Relaxed point defects in ScHf4N4 (I4/m)

Each is one defect in a periodic cell, named by the atoms that it adds and removes. Nearby atoms may have rearranged, and its site needn't be the most stable one. Unless it was free, the lattice is the bulk crystal's, which may come from another functional.

Mo in place of one Sc atom (Hf32MoN32Sc7), relaxed in r2SCAN:
72
Lattice="-7.1838 7.1838 0 7.1838 0 8.9952 14.3677 14.3677 17.9904" pbc="T T T"
N -1.424 4.278 2.243
Hf -5.01 7.956 2.252
Hf 1.362 2.801 4.51
N 0.72 5.009 4.479
N -2.173 6.469 4.478
Hf -2.796 8.544 4.488
Sc 3.595 3.594 6.736
Hf 0.774 5.014 6.745
Hf 2.175 7.957 6.745
Hf -0.767 9.357 6.745
N 4.326 1.412 6.75
N 2.865 5.776 6.751
N -1.424 11.462 6.755
N 6.448 2.197 8.997
Hf 5.813 4.382 8.997
Hf 2.774 5.851 8.997
N 5.006 6.465 8.996
Mo 0.004 7.187 8.995
N 2.199 7.927 8.997
Hf 4.384 8.56 8.996
Hf 1.339 9.955 8.997
N 0.725 12.187 8.996
N 8.598 2.863 11.243
Hf 7.974 4.948 11.234
Hf 4.949 6.399 11.234
N 4.28 8.612 11.238
Hf 6.401 9.425 11.234
N 5.777 11.508 11.243
N 2.91 12.943 11.238
Hf 2.242 15.157 11.233
Sc 3.596 10.778 11.257
Sc 7.187 7.186 13.407
Hf 9.986 5.827 13.483
N 9.365 7.902 13.474
N 6.47 9.362 13.474
Hf 8.546 9.984 13.483
Hf 5.828 11.57 13.505
N 7.904 12.193 13.514
N 5.011 13.653 13.514
Hf 4.388 15.729 13.505
Sc 7.187 14.369 13.581
N 8.598 10.047 15.746
Sc 10.779 10.778 15.731
N 10.094 12.942 15.75
N 5.777 18.692 15.745
Hf 12.133 6.399 15.754
N 11.464 8.612 15.75
Hf 7.974 12.132 15.754
Hf 9.425 15.157 15.754
Hf 6.401 16.609 15.754
N 13.65 9.367 17.992
Hf 13.036 11.599 17.992
Hf 9.992 12.995 17.992
N 12.179 13.631 17.992
Sc 7.187 14.369 17.991
N 9.369 15.091 17.992
Hf 11.602 15.705 17.992
Hf 8.562 17.174 17.992
N 7.927 19.36 17.992
N 15.798 10.093 20.233
Hf 15.142 12.198 20.243
Hf 12.198 13.598 20.244
N 11.51 15.78 20.238
Hf 13.601 16.542 20.244
N 10.048 20.144 20.238
Sc 10.779 17.961 20.252
Hf 17.17 13.01 22.501
N 16.548 15.086 22.509
N 13.654 16.546 22.509
Hf 13.012 18.754 22.478
Hf 19.381 13.598 24.735
N 15.798 17.277 24.745

Mo in place of one Hf atom (Hf31MoN32Sc8), relaxed in r2SCAN:
72
Lattice="-7.1838 7.1838 0 7.1838 0 8.9952 14.3677 14.3677 17.9904" pbc="T T T"
N -1.402 4.3 2.236
Hf -4.96 8.002 2.228
Hf 1.367 2.801 4.515
N 0.722 5.005 4.488
N -2.17 6.47 4.499
Hf -2.803 8.542 4.503
Sc 3.597 3.591 6.745
N 4.329 1.424 6.756
Hf 0.791 4.96 6.75
N 2.873 5.783 6.758
Hf 2.224 8.002 6.77
Hf -0.765 9.41 6.774
N -1.402 11.484 6.762
N 6.422 2.186 8.996
Hf 5.857 4.366 8.996
Hf 2.817 5.813 8.996
N 5.02 6.473 8.997
Sc 0.019 7.233 8.996
N 2.183 7.882 8.997
Hf 4.355 8.581 8.997
Mo 1.431 10.043 8.996
N 0.715 12.237 8.996
Hf 7.986 4.936 11.227
Hf 4.958 6.395 11.239
N 4.298 8.613 11.245
Hf 6.39 9.413 11.24
Sc 3.572 10.77 11.198
N 5.765 11.49 11.247
N 2.874 12.943 11.244
Hf 2.237 15.16 11.245
N 8.603 2.878 11.286
Hf 9.986 5.817 13.5
Sc 7.186 7.181 13.486
N 9.359 7.9 13.508
N 6.474 9.361 13.497
Hf 8.55 9.985 13.477
Hf 5.819 11.562 13.497
N 7.906 12.189 13.505
N 5.014 13.653 13.494
Sc 7.186 14.365 13.502
Hf 4.38 15.726 13.49
Hf 12.142 6.395 15.749
N 11.482 8.613 15.744
N 8.603 10.062 15.702
N 10.058 12.943 15.744
Hf 9.421 15.16 15.743
Hf 6.39 16.597 15.748
N 5.765 18.674 15.741
Sc 10.756 10.77 15.79
Hf 7.985 12.12 15.761
Sc 14.368 7.201 17.992
N 13.658 9.363 17.992
Hf 13.016 11.574 17.992
Hf 9.991 12.963 17.992
N 12.205 13.654 17.992
N 9.35 15.06 17.992
Hf 11.538 15.707 17.992
Hf 8.563 17.171 17.992
N 7.914 19.391 17.992
N 15.784 10.062 20.239
Hf 15.159 12.144 20.238
Hf 12.141 13.575 20.238
N 11.513 15.792 20.232
Hf 13.602 16.594 20.214
Sc 10.781 17.958 20.243
N 10.057 20.151 20.231
Hf 17.17 13.001 22.483
N 16.543 15.084 22.475
N 13.658 16.545 22.486
Hf 13.002 18.746 22.487
Hf 19.325 13.575 24.74
N 15.784 17.246 24.74

Mo in place of one N atom (Hf32MoN31Sc8), relaxed in r2SCAN:
72
Lattice="-7.1838 7.1838 0 7.1838 0 8.9952 14.3677 14.3677 17.9904" pbc="T T T"
Hf -4.914 7.968 2.234
N -1.481 4.219 2.322
Hf 1.378 2.783 4.509
N -2.155 6.463 4.485
Sc 0.01 7.175 4.516
Hf -2.797 8.527 4.476
N 0.729 5.016 4.553
N 4.302 1.38 6.713
Sc 3.584 3.569 6.671
N 2.901 5.778 6.734
Hf -0.786 9.367 6.725
N -1.481 11.403 6.673
Hf 0.805 4.967 6.754
Hf 2.27 7.968 6.761
N 6.443 2.054 8.995
Hf 5.373 3.996 8.995
Hf 2.842 5.817 8.995
N 5.089 6.432 8.995
Sc 0.026 7.166 8.995
N 2.189 7.914 8.995
Hf 4.379 8.576 8.995
Hf 1.307 9.999 8.995
Mo 0.047 12.592 8.995
Hf 5.045 6.345 11.184
N 4.347 8.59 11.234
Sc 3.603 10.773 11.249
N 5.773 11.51 11.237
N 8.602 2.841 11.262
Hf 6.408 9.445 11.252
N 2.892 12.947 11.269
Hf 2.227 15.16 11.266
Hf 8.034 4.922 11.362
N 7.912 12.2 13.438
Hf 10.022 5.825 13.522
N 9.372 7.883 13.514
N 6.474 9.343 13.487
Hf 8.562 9.967 13.481
Hf 5.836 11.559 13.474
N 5.029 13.647 13.505
Hf 4.387 15.711 13.515
Hf 8.034 12.106 15.623
N 8.602 10.025 15.724
Sc 10.787 10.773 15.737
N 10.075 12.947 15.717
Hf 9.411 15.16 15.72
Hf 6.408 16.629 15.733
N 5.773 18.694 15.749
Hf 12.228 6.345 15.802
N 11.531 8.59 15.751
N 13.629 9.515 17.99
Hf 13.015 11.588 17.99
Hf 9.948 13.028 17.99
N 12.183 13.631 17.99
Sc 7.287 14.776 17.99
N 9.431 15.164 17.99
Hf 11.55 15.673 17.99
Hf 8.646 17.279 17.99
N 7.93 19.417 17.99
N 15.804 10.079 20.243
Hf 15.173 12.15 20.232
Hf 12.149 13.572 20.242
N 11.485 15.747 20.273
Hf 13.582 16.551 20.26
Sc 10.768 17.937 20.315
N 10.084 20.145 20.252
Hf 17.206 13.008 22.459
Sc 14.378 14.359 22.47
N 16.556 15.067 22.467
N 13.657 16.526 22.494
Hf 13.019 18.743 22.506
Hf 19.332 13.572 24.734
N 15.804 17.263 24.733
